Relaxed structures from a DFT study of the bcc W(110) / 12.3 F atoms per nm² / bcc W(110) junction

They can include metastable forms and reference structures, such as a clean host or a free molecule. Learned potentials proposed many of the starting structures, and made any amorphous part.

The stack (F7W80), relaxed in r2SCAN under constraints:
87
Lattice="7.7624 0 0 2.5875 7.3185 0 0 0 36" pbc="T T F"
W 3.881 0 6.5
W 1.294 0.915 6.5
W 6.469 1.83 6.5
W 3.881 2.744 6.5
W 1.294 3.659 6.5
W 6.469 4.574 6.5
W 3.881 5.489 6.5
W 9.056 6.404 6.5
W 0 0 8.741
W 5.175 0.915 8.741
W 2.587 1.83 8.741
W 7.762 2.744 8.741
W 5.175 3.659 8.741
W 2.587 4.574 8.741
W 7.762 5.489 8.741
W 5.175 6.404 8.741
W 3.882 0.001 10.984
W 1.293 0.917 10.987
W 6.469 1.83 10.981
W 3.882 2.742 10.987
W 1.293 3.659 10.984
W 6.471 4.573 10.986
W 3.881 5.489 10.979
W 9.054 6.404 10.986
W 7.752 0.014 13.206
W 5.17 0.91 13.233
W 2.588 1.83 13.231
W 7.768 2.749 13.233
W 5.186 3.646 13.206
W 2.59 4.576 13.215
W 7.763 5.489 13.231
W 5.172 6.401 13.215
W 3.881 5.489 15.313
W 1.291 0.896 15.436
W 6.469 1.83 15.429
W 3.884 2.764 15.436
W 1.311 3.673 15.441
W 6.45 4.579 15.436
W 9.075 6.399 15.436
W 6.451 7.305 15.441
F 3.903 0.016 17.501
F 1.311 0.983 17.501
F 6.469 1.83 17.501
F 3.864 2.677 17.501
F 9.035 3.644 17.501
F 6.535 4.568 17.501
F 8.99 6.41 17.501
W 1.291 0.896 19.566
W 6.469 1.83 19.573
W 3.884 2.764 19.566
W 1.311 3.673 19.562
W 6.45 4.579 19.566
W 9.075 6.4 19.566
W 6.451 7.305 19.561
W 3.881 5.489 19.689
W 7.752 0.014 21.796
W 5.169 0.911 21.769
W 2.587 1.83 21.771
W 7.768 2.749 21.769
W 5.185 3.646 21.796
W 2.59 4.577 21.786
W 7.762 5.489 21.771
W 5.172 6.402 21.786
W 3.882 0.001 24.017
W 1.293 0.917 24.015
W 6.469 1.83 24.02
W 3.882 2.743 24.015
W 9.055 3.659 24.017
W 6.471 4.574 24.015
W 3.881 5.489 24.022
W 9.054 6.405 24.015
W 0 0.001 26.26
W 5.175 0.915 26.26
W 2.587 1.83 26.26
W 7.762 2.745 26.26
W 5.175 3.66 26.26
W 2.587 4.575 26.26
W 7.762 5.489 26.26
W 5.175 6.404 26.26
W 3.881 0.001 28.501
W 1.294 0.915 28.501
W 6.469 1.83 28.501
W 3.881 2.745 28.501
W 1.294 3.66 28.501
W 6.469 4.575 28.501
W 3.881 5.489 28.501
W 9.056 6.404 28.501

The stack (F7W82), relaxed in r2SCAN under constraints:
89
Lattice="7.7624 0 0 2.5875 7.3185 0 0 0 36" pbc="T T F"
W 3.881 0 6.5
W 1.294 0.915 6.5
W 6.469 1.83 6.5
W 3.881 2.744 6.5
W 1.294 3.659 6.5
W 6.469 4.574 6.5
W 3.881 5.489 6.5
W 9.056 6.404 6.5
W 0 0 8.741
W 5.175 0.915 8.741
W 2.587 1.83 8.741
W 7.762 2.744 8.741
W 5.175 3.659 8.741
W 2.587 4.574 8.741
W 7.762 5.489 8.741
W 5.175 6.404 8.741
W 1.293 0.914 10.989
W 6.471 1.827 10.982
W 3.882 2.745 10.986
W 9.054 3.662 10.982
W 6.47 4.575 10.989
W 3.88 5.492 10.982
W 9.057 6.404 10.986
W 6.471 7.316 10.982
W 5.176 0.916 13.232
W 2.576 1.822 13.199
W 7.763 2.745 13.236
W 5.188 3.668 13.199
W 2.588 4.574 13.232
W 7.774 5.497 13.231
W 5.176 6.404 13.235
W 10.34 7.311 13.231
W 3.865 0.022 15.421
W 1.258 0.891 15.409
W 6.456 1.853 15.421
W 3.882 2.745 15.423
W 1.309 3.637 15.421
W 6.507 4.599 15.409
W 3.9 5.468 15.422
W 9.057 6.404 15.476
F 3.785 0.068 17.627
F 0.994 0.707 17.627
W 2.73 1.927 17.627
F 6.437 1.948 17.627
F 1.329 3.542 17.627
W 5.036 3.563 17.627
F 6.772 4.784 17.627
F 3.981 5.422 17.627
F 9.058 6.404 17.627
W 3.866 0.022 19.832
W 1.259 0.891 19.845
W 6.457 1.853 19.833
W 3.883 2.745 19.831
W 1.31 3.637 19.833
W 6.508 4.599 19.845
W 3.901 5.468 19.832
W 9.058 6.404 19.777
W 5.177 0.915 22.021
W 7.765 2.745 22.017
W 2.59 4.574 22.021
W 7.775 5.497 22.023
W 5.177 6.404 22.018
W 10.341 7.311 22.023
W 2.577 1.821 22.055
W 5.189 3.668 22.055
W 1.295 0.915 24.264
W 6.473 1.827 24.271
W 3.883 2.745 24.267
W 9.056 3.662 24.271
W 6.472 4.575 24.264
W 3.881 5.492 24.27
W 9.058 6.404 24.267
W 6.473 7.316 24.27
W 0.002 0.001 26.511
W 5.177 0.915 26.511
W 2.59 1.83 26.511
W 7.765 2.745 26.511
W 5.177 3.66 26.511
W 2.59 4.575 26.511
W 7.765 5.489 26.511
W 5.177 6.404 26.511
W 3.883 0.001 28.752
W 1.296 0.915 28.752
W 6.471 1.83 28.752
W 3.883 2.745 28.752
W 1.296 3.66 28.752
W 6.471 4.575 28.752
W 3.883 5.489 28.752
W 9.058 6.404 28.752

The stack (F7W81), relaxed in r2SCAN under constraints:
88
Lattice="7.7624 0 0 2.5875 7.3185 0 0 0 36" pbc="T T F"
W 3.881 0 6.5
W 1.294 0.915 6.5
W 6.469 1.83 6.5
W 3.881 2.744 6.5
W 1.294 3.659 6.5
W 6.469 4.574 6.5
W 3.881 5.489 6.5
W 9.056 6.404 6.5
W 0 0 8.741
W 5.175 0.915 8.741
W 2.587 1.83 8.741
W 7.762 2.744 8.741
W 5.175 3.659 8.741
W 2.587 4.574 8.741
W 7.762 5.489 8.741
W 5.175 6.404 8.741
W 1.292 0.913 10.987
W 6.468 1.827 10.98
W 3.881 2.745 10.986
W 9.052 3.66 10.984
W 6.467 4.573 10.988
W 3.879 5.489 10.981
W 9.053 6.401 10.984
W 6.469 7.314 10.984
W 5.181 0.914 13.221
W 2.584 1.826 13.199
W 7.759 2.749 13.23
W 5.191 3.67 13.212
W 2.588 4.58 13.222
W 7.761 5.488 13.23
W 5.179 6.399 13.228
W 10.338 7.311 13.224
W 3.865 0.017 15.4
W 1.249 0.883 15.366
W 3.91 2.766 15.392
W 1.307 3.637 15.399
W 9.047 6.4 15.448
W 6.443 1.843 15.48
W 6.468 4.574 15.458
W 3.886 5.46 15.478
F 3.728 0.015 17.547
F 0.995 0.703 17.547
F 6.54 1.833 17.547
W 2.726 1.924 17.547
F 1.26 3.506 17.547
F 6.524 4.608 17.547
F 3.904 5.554 17.547
F 9.026 6.384 17.547
W 6.443 1.843 19.614
W 6.468 4.574 19.636
W 3.886 5.459 19.616
W 9.047 6.4 19.646
W 3.866 0.017 19.694
W 1.249 0.882 19.728
W 3.911 2.765 19.702
W 1.307 3.637 19.696
W 5.181 0.914 21.873
W 2.585 1.826 21.895
W 7.76 2.749 21.864
W 5.191 3.67 21.882
W 2.589 4.58 21.872
W 7.762 5.488 21.864
W 5.179 6.399 21.866
W 10.339 7.31 21.87
W 1.292 0.913 24.107
W 6.469 1.827 24.113
W 3.882 2.745 24.107
W 9.052 3.66 24.11
W 6.468 4.573 24.106
W 3.879 5.489 24.113
W 9.054 6.401 24.11
W 6.469 7.314 24.11
W 0.001 0 26.352
W 5.176 0.915 26.352
W 2.588 1.83 26.352
W 7.763 2.745 26.352
W 5.176 3.66 26.352
W 2.588 4.574 26.352
W 7.763 5.489 26.352
W 5.176 6.404 26.352
W 3.882 0 28.593
W 1.295 0.915 28.593
W 6.47 1.83 28.593
W 3.882 2.745 28.593
W 1.295 3.66 28.593
W 6.47 4.574 28.593
W 3.882 5.489 28.593
W 9.057 6.404 28.593

The stack (F7W80), relaxed in r2SCAN under constraints:
87
Lattice="7.7624 0 0 2.5875 7.3185 0 0 0 36" pbc="T T F"
W 3.881 0 6.5
W 1.294 0.915 6.5
W 6.469 1.83 6.5
W 3.881 2.744 6.5
W 1.294 3.659 6.5
W 6.469 4.574 6.5
W 3.881 5.489 6.5
W 9.056 6.404 6.5
W 0 0 8.741
W 5.175 0.915 8.741
W 2.587 1.83 8.741
W 7.762 2.744 8.741
W 5.175 3.659 8.741
W 2.587 4.574 8.741
W 7.762 5.489 8.741
W 5.175 6.404 8.741
W 3.881 0.002 10.987
W 1.294 0.915 10.982
W 6.469 1.827 10.987
W 3.88 2.744 10.984
W 1.296 3.658 10.986
W 6.468 4.574 10.979
W 3.879 5.49 10.986
W 9.057 6.404 10.984
W 5.175 0.915 13.231
W 2.593 1.834 13.233
W 7.773 2.731 13.206
W 5.177 3.661 13.215
W 2.587 4.574 13.231
W 7.76 5.487 13.215
W 5.164 6.417 13.206
W 10.344 7.314 13.233
W 6.468 4.574 15.313
W 1.293 0.915 15.43
W 6.471 1.849 15.436
W 3.898 2.758 15.441
W 9.037 3.664 15.436
W 3.899 5.484 15.436
W 9.038 6.39 15.441
W 6.466 7.299 15.436
F 3.899 0.068 17.501
F 1.293 0.915 17.501
F 6.45 1.762 17.501
F 3.859 2.729 17.501
F 1.36 3.653 17.501
F 3.814 5.495 17.501
F 9.077 6.42 17.501
W 1.293 0.915 19.573
W 6.471 1.849 19.566
W 3.898 2.759 19.562
W 9.037 3.664 19.566
W 3.899 5.485 19.566
W 9.038 6.39 19.562
W 6.465 7.3 19.567
W 6.468 4.574 19.69
W 5.175 0.915 21.771
W 2.593 1.834 21.769
W 7.773 2.731 21.796
W 5.177 3.662 21.787
W 2.587 4.575 21.771
W 7.759 5.487 21.787
W 5.164 6.418 21.796
W 10.344 7.315 21.769
W 3.881 0.003 24.015
W 1.294 0.915 24.02
W 6.469 1.828 24.015
W 3.88 2.744 24.017
W 1.296 3.659 24.015
W 6.469 4.574 24.022
W 3.879 5.49 24.015
W 9.057 6.405 24.017
W 0.001 0.001 26.26
W 5.176 0.915 26.26
W 2.588 1.83 26.26
W 7.763 2.745 26.26
W 5.176 3.66 26.26
W 2.588 4.575 26.26
W 7.763 5.489 26.26
W 5.176 6.404 26.26
W 3.882 0.001 28.501
W 1.294 0.915 28.501
W 6.469 1.83 28.501
W 3.882 2.745 28.501
W 1.294 3.66 28.501
W 6.469 4.575 28.501
W 3.882 5.489 28.501
W 9.057 6.404 28.501

The stack (F7W82), relaxed in r2SCAN under constraints:
89
Lattice="7.7624 0 0 2.5875 7.3185 0 0 0 36" pbc="T T F"
W 3.881 0 6.5
W 1.294 0.915 6.5
W 6.469 1.83 6.5
W 3.881 2.744 6.5
W 1.294 3.659 6.5
W 6.469 4.574 6.5
W 3.881 5.489 6.5
W 9.056 6.404 6.5
W 0 0 8.741
W 5.175 0.915 8.741
W 2.587 1.83 8.741
W 7.762 2.744 8.741
W 5.175 3.659 8.741
W 2.587 4.574 8.741
W 7.762 5.489 8.741
W 5.175 6.404 8.741
W 1.292 0.913 10.984
W 6.47 1.828 10.984
W 3.879 2.746 10.985
W 9.055 3.662 10.986
W 6.468 4.572 10.987
W 3.881 5.492 10.986
W 9.055 6.402 10.984
W 6.469 7.314 10.985
W 5.175 0.909 13.21
W 2.585 1.827 13.21
W 7.769 2.754 13.219
W 5.187 3.674 13.216
W 2.581 4.579 13.229
W 7.759 5.492 13.237
W 5.165 6.39 13.229
W 2.587 7.312 13.229
W 1.288 0.901 15.406
W 6.473 1.858 15.393
W 3.907 2.785 15.374
W 9.043 3.666 15.434
W 9.065 6.427 15.426
W 6.401 7.309 15.427
W 6.451 4.558 15.469
W 3.873 5.465 15.498
F 1.045 0.757 17.583
W 4.985 1.034 17.583
W 2.722 2.048 17.583
F 6.78 2.029 17.583
F 8.891 3.746 17.583
F 6.375 4.363 17.584
F 3.896 5.558 17.583
F 9.133 6.404 17.583
F 6.6 6.58 17.582
W 9.043 3.665 19.732
W 6.452 4.558 19.696
W 3.874 5.464 19.668
W 9.066 6.427 19.74
W 6.402 7.308 19.739
W 1.289 0.901 19.76
W 6.474 1.858 19.773
W 3.908 2.785 19.792
W 7.77 2.754 21.947
W 5.188 3.673 21.95
W 2.582 4.579 21.937
W 7.76 5.492 21.929
W 5.166 6.389 21.937
W 2.589 7.312 21.937
W 5.177 0.909 21.955
W 2.586 1.827 21.956
W 1.294 0.912 24.182
W 6.472 1.828 24.181
W 3.881 2.745 24.181
W 1.294 3.661 24.18
W 6.47 4.571 24.179
W 3.883 5.491 24.179
W 9.057 6.402 24.181
W 6.471 7.314 24.18
W 5.178 0.914 26.424
W 2.591 1.829 26.424
W 7.765 2.744 26.424
W 5.178 3.658 26.424
W 2.591 4.573 26.424
W 7.765 5.488 26.424
W 5.178 6.403 26.424
W 2.591 7.318 26.424
W 1.297 0.914 28.665
W 6.472 1.829 28.665
W 3.884 2.744 28.665
W 1.297 3.658 28.665
W 6.472 4.573 28.665
W 3.884 5.488 28.665
W 9.059 6.403 28.665
W 6.472 7.318 28.665

The stack (F7W83), relaxed in r2SCAN under constraints:
90
Lattice="7.7624 0 0 2.5875 7.3185 0 0 0 36" pbc="T T F"
W 3.881 0 6.5
W 1.294 0.915 6.5
W 6.469 1.83 6.5
W 3.881 2.744 6.5
W 1.294 3.659 6.5
W 6.469 4.574 6.5
W 3.881 5.489 6.5
W 9.056 6.404 6.5
W 0 0 8.741
W 5.175 0.915 8.741
W 2.587 1.83 8.741
W 7.762 2.744 8.741
W 5.175 3.659 8.741
W 2.587 4.574 8.741
W 7.762 5.489 8.741
W 5.175 6.404 8.741
W 1.292 0.911 10.983
W 6.462 1.826 10.982
W 3.879 2.747 10.98
W 1.294 3.659 10.99
W 6.469 4.57 10.988
W 3.88 5.488 10.99
W 9.058 6.4 10.986
W 6.465 7.311 10.986
W 5.177 0.908 13.201
W 2.594 1.809 13.214
W 7.766 2.745 13.221
W 5.184 3.665 13.227
W 2.58 4.575 13.23
W 5.184 6.386 13.234
W 2.587 7.31 13.226
W 7.76 5.495 13.258
W 1.339 0.891 15.441
W 6.485 1.808 15.41
W 3.857 2.725 15.39
W 1.289 3.558 15.371
W 9.077 6.501 15.449
W 6.389 4.595 15.48
W 3.897 5.459 15.466
W 6.503 7.292 15.484
F 2.432 5.678 17.028
F 6.302 2.848 17.256
F 8.471 3.904 17.35
W 2.702 1.84 17.567
W 5.097 1.106 17.697
W 5.321 6.493 17.745
W 7.742 5.75 17.924
F 7.927 1.709 18.534
F 2.637 3.741 18.626
F 4.724 4.735 18.859
F 3.146 6.665 19.093
W 3.896 0.24 20.086
W 1.341 1.009 20.139
W 6.455 2.034 20.117
W 3.889 2.853 20.102
W 6.433 4.822 20.076
W 9.033 6.619 20.103
W 8.939 3.902 20.162
W 7.781 0.182 22.325
W 5.176 1.098 22.328
W 2.599 2.013 22.293
W 7.749 2.939 22.32
W 5.151 3.845 22.313
W 2.569 4.759 22.271
W 7.747 5.691 22.313
W 5.163 6.577 22.299
W 3.868 0.177 24.542
W 1.287 1.097 24.549
W 6.466 2.009 24.549
W 3.875 2.926 24.545
W 9.055 3.843 24.532
W 3.877 5.669 24.546
W 6.463 4.751 24.55
W 9.046 6.582 24.553
W 7.755 0.179 26.79
W 5.167 1.094 26.79
W 2.58 2.009 26.79
W 7.755 2.924 26.79
W 5.167 3.839 26.79
W 2.58 4.754 26.79
W 7.755 5.668 26.79
W 5.167 6.583 26.79
W 3.873 0.179 29.031
W 1.286 1.094 29.031
W 6.461 2.009 29.031
W 3.873 2.924 29.031
W 9.048 3.839 29.031
W 6.461 4.753 29.031
W 3.873 5.668 29.031
W 9.048 6.583 29.031

The stack (F7W83), relaxed in r2SCAN under constraints:
90
Lattice="7.7624 0 0 2.5875 7.3185 0 0 0 36" pbc="T T F"
W 3.881 0 6.5
W 1.294 0.915 6.5
W 6.469 1.83 6.5
W 3.881 2.744 6.5
W 1.294 3.659 6.5
W 6.469 4.574 6.5
W 3.881 5.489 6.5
W 9.056 6.404 6.5
W 0 0 8.741
W 5.175 0.915 8.741
W 2.587 1.83 8.741
W 7.762 2.744 8.741
W 5.175 3.659 8.741
W 2.587 4.574 8.741
W 7.762 5.489 8.741
W 5.175 6.404 8.741
W 1.293 0.917 10.985
W 6.472 1.828 10.983
W 3.879 2.748 10.985
W 9.056 3.664 10.983
W 6.472 4.574 10.983
W 3.882 5.495 10.989
W 9.06 6.404 10.983
W 6.47 7.317 10.984
W 5.177 0.92 13.213
W 2.57 1.818 13.207
W 7.771 2.75 13.232
W 5.185 3.671 13.201
W 2.59 4.571 13.241
W 7.773 5.5 13.229
W 5.163 6.396 13.222
W 10.342 7.311 13.236
W 3.848 0.02 15.436
W 1.283 0.877 15.444
W 6.488 1.873 15.397
W 3.874 2.745 15.404
W 1.32 3.641 15.443
W 6.504 4.627 15.425
W 9.044 6.424 15.435
W 3.894 5.452 15.455
F 6.882 4.638 17.529
W 5.055 0.931 17.641
F 6.923 2.16 17.634
W 5.124 3.499 17.615
F 1.369 3.701 17.644
F 3.658 5.255 17.624
F 1.026 0.612 17.716
W 2.711 1.862 17.651
F 9.044 6.471 17.665
F 5.518 6.047 18.674
W 3.755 5.501 19.837
W 3.854 0.143 19.911
W 1.205 0.995 19.91
W 6.449 1.929 19.936
W 3.861 2.804 19.9
W 9.029 3.703 19.895
W 6.508 4.632 19.927
W 9.026 6.473 19.901
W 7.727 0.048 22.098
W 5.154 0.987 22.128
W 2.553 1.885 22.123
W 7.749 2.798 22.114
W 5.165 3.743 22.103
W 2.556 4.628 22.091
W 7.738 5.558 22.093
W 5.125 6.462 22.094
W 3.858 0.057 24.348
W 1.271 0.972 24.347
W 6.447 1.889 24.347
W 9.033 3.722 24.347
W 6.445 4.633 24.345
W 3.858 5.551 24.34
W 3.855 2.807 24.35
W 9.035 6.46 24.352
W 7.739 0.059 26.59
W 5.152 0.974 26.59
W 2.564 1.889 26.59
W 7.739 2.804 26.59
W 5.152 3.719 26.59
W 2.564 4.633 26.59
W 7.739 5.548 26.59
W 5.152 6.463 26.59
W 3.858 0.059 28.831
W 1.27 0.974 28.831
W 6.445 1.889 28.831
W 3.858 2.804 28.831
W 9.033 3.719 28.831
W 6.445 4.633 28.831
W 3.858 5.548 28.831
W 9.033 6.463 28.831

The stack (F7W82), relaxed in r2SCAN under constraints:
89
Lattice="7.7624 0 0 2.5875 7.3185 0 0 0 36" pbc="T T F"
W 3.881 0 6.5
W 1.294 0.915 6.5
W 6.469 1.83 6.5
W 3.881 2.744 6.5
W 1.294 3.659 6.5
W 6.469 4.574 6.5
W 3.881 5.489 6.5
W 9.056 6.404 6.5
W 0 0 8.741
W 5.175 0.915 8.741
W 2.587 1.83 8.741
W 7.762 2.744 8.741
W 5.175 3.659 8.741
W 2.587 4.574 8.741
W 7.762 5.489 8.741
W 5.175 6.404 8.741
W 3.882 0.004 10.989
W 1.294 0.912 10.983
W 6.47 1.828 10.986
W 3.882 2.741 10.983
W 1.296 3.658 10.985
W 6.468 4.578 10.985
W 3.88 5.491 10.985
W 9.058 6.405 10.985
W 0.012 0.003 13.238
W 5.17 0.909 13.232
W 2.577 1.82 13.233
W 7.761 2.744 13.218
W 5.157 3.651 13.206
W 2.593 4.575 13.212
W 7.782 5.505 13.21
W 5.186 6.403 13.233
W 6.44 1.847 15.437
W 3.847 2.7 15.422
W 9.05 3.69 15.42
W 6.482 4.579 15.402
W 3.903 5.46 15.436
W 9.107 6.42 15.446
W 1.282 0.93 15.453
W 6.498 7.303 15.468
F 4.041 5.355 17.422
W 7.758 2.73 17.62
W 5.327 3.635 17.59
W 7.684 5.326 17.605
F 3.926 0.041 17.67
F 1.294 0.978 17.658
F 3.484 2.668 17.68
F 9.381 6.585 17.788
F 2.828 4.605 19.198
F 4.64 6.641 19.246
W 3.913 0.094 19.871
W 1.157 1.058 19.926
W 6.36 1.932 19.933
W 3.8 2.824 19.918
W 8.865 3.754 19.927
W 6.389 4.605 19.88
W 8.983 6.58 19.887
W 7.684 0.084 22.108
W 5.083 1.002 22.117
W 2.484 1.916 22.076
W 7.648 2.838 22.135
W 5.048 3.768 22.115
W 7.669 5.59 22.112
W 5.104 6.491 22.129
W 2.477 4.674 22.158
W 3.773 0.09 24.334
W 8.967 3.755 24.341
W 1.194 1.015 24.355
W 6.368 1.923 24.358
W 3.788 2.827 24.353
W 6.376 4.664 24.356
W 3.782 5.585 24.352
W 8.946 6.503 24.356
W 7.663 0.093 26.595
W 5.076 1.008 26.595
W 2.488 1.922 26.595
W 7.663 2.837 26.595
W 5.076 3.752 26.595
W 2.488 4.667 26.595
W 7.663 5.582 26.595
W 5.076 6.497 26.595
W 3.782 0.093 28.835
W 1.195 1.008 28.835
W 6.37 1.922 28.835
W 3.782 2.837 28.835
W 8.957 3.752 28.835
W 6.37 4.667 28.835
W 3.782 5.582 28.835
W 8.957 6.497 28.835

The stack (F7W83), relaxed in r2SCAN under constraints:
90
Lattice="7.7624 0 0 2.5875 7.3185 0 0 0 36" pbc="T T F"
W 3.881 0 6.5
W 1.294 0.915 6.5
W 6.469 1.83 6.5
W 3.881 2.744 6.5
W 1.294 3.659 6.5
W 6.469 4.574 6.5
W 3.881 5.489 6.5
W 9.056 6.404 6.5
W 0 0 8.741
W 5.175 0.915 8.741
W 2.587 1.83 8.741
W 7.762 2.744 8.741
W 5.175 3.659 8.741
W 2.587 4.574 8.741
W 7.762 5.489 8.741
W 5.175 6.404 8.741
W 1.294 0.915 10.986
W 6.471 1.829 10.985
W 3.883 2.743 10.986
W 9.054 3.66 10.982
W 6.469 4.574 10.986
W 3.88 5.492 10.981
W 9.054 6.406 10.985
W 6.469 7.315 10.985
W 5.171 0.92 13.247
W 2.577 1.822 13.212
W 7.752 2.737 13.227
W 5.185 3.666 13.212
W 2.589 4.572 13.221
W 7.774 5.497 13.23
W 5.186 6.41 13.226
W 10.338 7.31 13.23
W 3.87 0.025 15.435
W 1.256 0.886 15.417
W 6.448 1.848 15.436
W 3.882 2.743 15.45
W 9.041 3.619 15.394
W 6.51 4.598 15.418
W 3.927 5.49 15.394
W 9.065 6.392 15.437
F 3.881 0.132 17.687
F 0.959 0.684 17.688
W 2.65 1.895 17.687
F 6.342 1.873 17.687
F 8.682 3.272 17.689
W 5.089 3.624 17.687
W 2.634 4.509 17.687
F 6.799 4.81 17.687
F 4.372 5.713 17.685
F 9.092 6.357 17.687
W 3.869 0.024 19.94
W 6.446 1.848 19.938
W 3.88 2.742 19.925
W 9.064 6.391 19.937
W 1.255 0.885 19.957
W 9.039 3.618 19.98
W 6.508 4.598 19.957
W 3.925 5.489 19.981
W 5.17 0.919 22.128
W 7.751 2.736 22.147
W 7.772 5.496 22.144
W 5.185 6.41 22.148
W 10.337 7.31 22.144
W 2.576 1.821 22.162
W 5.184 3.665 22.162
W 2.588 4.571 22.154
W 1.293 0.914 24.388
W 6.47 1.828 24.389
W 3.881 2.742 24.388
W 9.053 3.66 24.392
W 6.467 4.573 24.388
W 3.879 5.491 24.393
W 9.053 6.405 24.389
W 6.468 7.315 24.389
W 5.174 0.914 26.633
W 2.586 1.829 26.633
W 7.761 2.743 26.633
W 5.174 3.658 26.633
W 2.586 4.573 26.633
W 7.761 5.488 26.633
W 5.174 6.403 26.633
W 10.349 7.317 26.633
W 1.293 0.914 28.874
W 6.468 1.829 28.874
W 3.88 2.743 28.874
W 9.055 3.658 28.874
W 6.468 4.573 28.874
W 3.88 5.488 28.874
W 9.055 6.403 28.874
W 6.468 7.317 28.874

The stack (F7W81), relaxed in r2SCAN under constraints:
88
Lattice="7.7624 0 0 2.5875 7.3185 0 0 0 36" pbc="T T F"
W 3.881 0 6.5
W 1.294 0.915 6.5
W 6.469 1.83 6.5
W 3.881 2.744 6.5
W 1.294 3.659 6.5
W 6.469 4.574 6.5
W 3.881 5.489 6.5
W 9.056 6.404 6.5
W 0 0 8.741
W 5.175 0.915 8.741
W 2.587 1.83 8.741
W 7.762 2.744 8.741
W 5.175 3.659 8.741
W 2.587 4.574 8.741
W 7.762 5.489 8.741
W 5.175 6.404 8.741
W 3.883 0.002 10.987
W 1.296 0.914 10.984
W 6.467 1.832 10.986
W 3.88 2.748 10.981
W 9.055 3.658 10.988
W 6.466 4.576 10.982
W 3.882 5.489 10.985
W 9.056 6.401 10.984
W 7.758 0.006 13.204
W 5.165 0.921 13.22
W 2.6 1.835 13.217
W 7.76 2.756 13.22
W 5.174 3.661 13.233
W 2.593 4.568 13.228
W 7.753 5.481 13.216
W 5.179 6.398 13.228
W 3.881 0.01 15.443
W 1.323 0.94 15.358
W 9.045 3.663 15.44
W 3.872 5.5 15.429
W 9.024 6.386 15.358
W 6.473 1.827 15.471
W 3.891 2.735 15.459
W 6.474 4.566 15.459
W 7.458 0.431 17.533
F 1.616 1.04 17.533
F 3.81 2.749 17.533
F 1.328 3.667 17.533
F 6.488 4.646 17.533
F 3.923 5.427 17.533
F 8.831 6.139 17.533
F 6.447 7.288 17.533
W 3.881 0.01 19.624
W 6.473 1.827 19.595
W 3.892 2.735 19.607
W 9.046 3.663 19.626
W 6.475 4.567 19.608
W 3.872 5.501 19.638
W 1.323 0.94 19.708
W 9.025 6.386 19.708
W 5.166 0.921 21.846
W 2.6 1.835 21.849
W 7.761 2.757 21.846
W 5.175 3.661 21.833
W 2.593 4.569 21.838
W 5.18 6.398 21.838
W 7.759 0.006 21.862
W 7.753 5.481 21.85
W 3.884 0.002 24.078
W 1.297 0.914 24.081
W 6.468 1.833 24.079
W 3.881 2.748 24.084
W 1.293 3.658 24.077
W 6.467 4.577 24.084
W 3.883 5.489 24.08
W 9.057 6.401 24.081
W 0.001 0 26.324
W 5.176 0.915 26.324
W 2.589 1.83 26.324
W 7.764 2.745 26.324
W 5.176 3.66 26.324
W 2.589 4.574 26.324
W 7.764 5.489 26.324
W 5.176 6.404 26.324
W 3.883 0 28.565
W 1.295 0.915 28.565
W 6.47 1.83 28.565
W 3.883 2.745 28.565
W 1.295 3.66 28.565
W 6.47 4.574 28.565
W 3.883 5.489 28.565
W 9.057 6.404 28.565

The stack (F7W79), relaxed in r2SCAN under constraints:
86
Lattice="7.7624 0 0 2.5875 7.3185 0 0 0 36" pbc="T T F"
W 3.881 0 6.5
W 1.294 0.915 6.5
W 6.469 1.83 6.5
W 3.881 2.744 6.5
W 1.294 3.659 6.5
W 6.469 4.574 6.5
W 3.881 5.489 6.5
W 9.056 6.404 6.5
W 0 0 8.741
W 5.175 0.915 8.741
W 2.587 1.83 8.741
W 7.762 2.744 8.741
W 5.175 3.659 8.741
W 2.587 4.574 8.741
W 7.762 5.489 8.741
W 5.175 6.404 8.741
W 3.881 0 10.997
W 1.293 0.916 10.981
W 6.458 1.823 10.99
W 3.88 2.745 10.981
W 1.294 3.659 10.977
W 6.47 4.573 10.981
W 3.892 5.496 10.99
W 9.057 6.403 10.981
W 0 0 13.212
W 2.597 1.818 13.223
W 7.763 2.745 13.184
W 5.175 3.659 13.212
W 2.587 4.573 13.184
W 7.753 5.501 13.223
W 5.173 0.913 13.26
W 5.178 6.406 13.26
W 1.259 0.949 15.388
W 6.532 1.874 15.376
W 3.863 2.789 15.389
W 1.294 3.659 15.379
W 6.487 4.529 15.389
W 3.819 5.445 15.376
W 9.091 6.37 15.388
F 1.484 0.852 17.41
F 6.467 1.829 17.442
F 3.878 2.542 17.41
F 6.472 4.776 17.41
F 3.882 5.49 17.442
F 8.866 6.467 17.41
F 1.294 3.659 17.454
W 1.31 0.915 19.53
W 6.463 1.825 19.513
W 3.874 2.729 19.53
W 1.294 3.66 19.523
W 6.476 4.59 19.53
W 3.886 5.494 19.513
W 9.039 6.404 19.53
W 3.881 0 19.666
W 0 0 21.727
W 5.175 0.915 21.742
W 2.575 1.846 21.746
W 7.758 2.741 21.728
W 5.175 3.66 21.726
W 2.592 4.578 21.728
W 7.775 5.473 21.746
W 5.174 6.404 21.742
W 3.881 0 23.975
W 1.292 0.916 23.972
W 6.47 1.831 23.974
W 3.881 2.746 23.971
W 1.294 3.66 23.975
W 6.469 4.573 23.971
W 3.88 5.488 23.974
W 9.057 6.404 23.972
W 0 0.001 26.216
W 5.175 0.915 26.216
W 2.588 1.83 26.216
W 7.762 2.745 26.216
W 5.175 3.66 26.216
W 2.588 4.575 26.216
W 7.762 5.489 26.216
W 5.175 6.404 26.216
W 3.881 0.001 28.457
W 1.294 0.915 28.457
W 6.469 1.83 28.457
W 3.881 2.745 28.457
W 1.294 3.66 28.457
W 6.469 4.575 28.457
W 3.881 5.489 28.457
W 9.056 6.404 28.457
